Relaxed point defects in BeTe (F-43m)

Each is one defect in a periodic cell, named by the atoms that it adds and removes. Nearby atoms may have rearranged, and its site needn't be the most stable one. Unless it was free, the lattice is the bulk crystal's, which may come from another functional.

Be in place of one Te atom (Be28Te26, charge -2), loosely relaxed in r2SCAN:
54
Lattice="-8.4875 0 8.4875 0 8.4875 8.4875 -8.4875 8.4875 0" pbc="T T T"
Be -8.492 5.668 2.834
Be -11.246 8.482 2.828
Te -9.796 9.923 4.14
Te -7.056 7.057 4.247
Te -4.238 4.216 4.25
Be -8.493 8.487 5.604
Be -8.506 2.825 5.692
Be -5.674 5.636 5.672
Be -11.317 5.672 5.663
Be -14.144 8.476 5.72
Be -11.322 11.231 5.664
Te -7.113 4.266 7.111
Te -9.929 7.136 7.052
Te -4.249 7.079 7.075
Te -7.068 9.908 7.055
Te -9.909 12.703 7.065
Te -12.856 9.923 7.191
Be -8.531 5.715 8.446
Be -11.266 2.825 8.471
Be -14.133 5.667 8.481
Be -11.385 8.482 8.489
Be -5.651 8.502 8.489
Be -8.487 11.3 8.489
Be -11.335 14.119 8.501
Be -16.86 8.571 8.57
Be -6.267 2.949 9.063
Te -9.836 4.247 9.871
Te -12.739 7.057 9.935
Te -7.07 7.1 9.906
Be -15.546 9.559 9.88
Te -9.928 9.908 9.902
Te -4.216 9.909 9.903
Te -12.78 12.743 9.937
Te -7.073 12.735 9.897
Te -9.893 15.541 9.869
Be -7.835 2.942 10.71
Be -14.259 8.582 11.234
Be -11.294 5.625 11.296
Be -8.489 8.503 11.32
Be -11.354 11.316 11.34
Be -5.656 11.304 11.313
Be -14.092 14.204 11.363
Te -9.896 7.072 12.723
Te -12.741 9.872 12.722
Te -15.512 12.742 12.68
Te -9.908 12.739 12.739
Te -7.067 9.907 12.75
Te -12.699 15.627 12.753
Be -11.312 8.516 14.145
Be -14.118 11.312 14.112
Be -16.958 14.109 14.12
Te -9.882 9.871 15.571
Te -12.72 12.729 15.557
Te -15.587 15.529 15.556
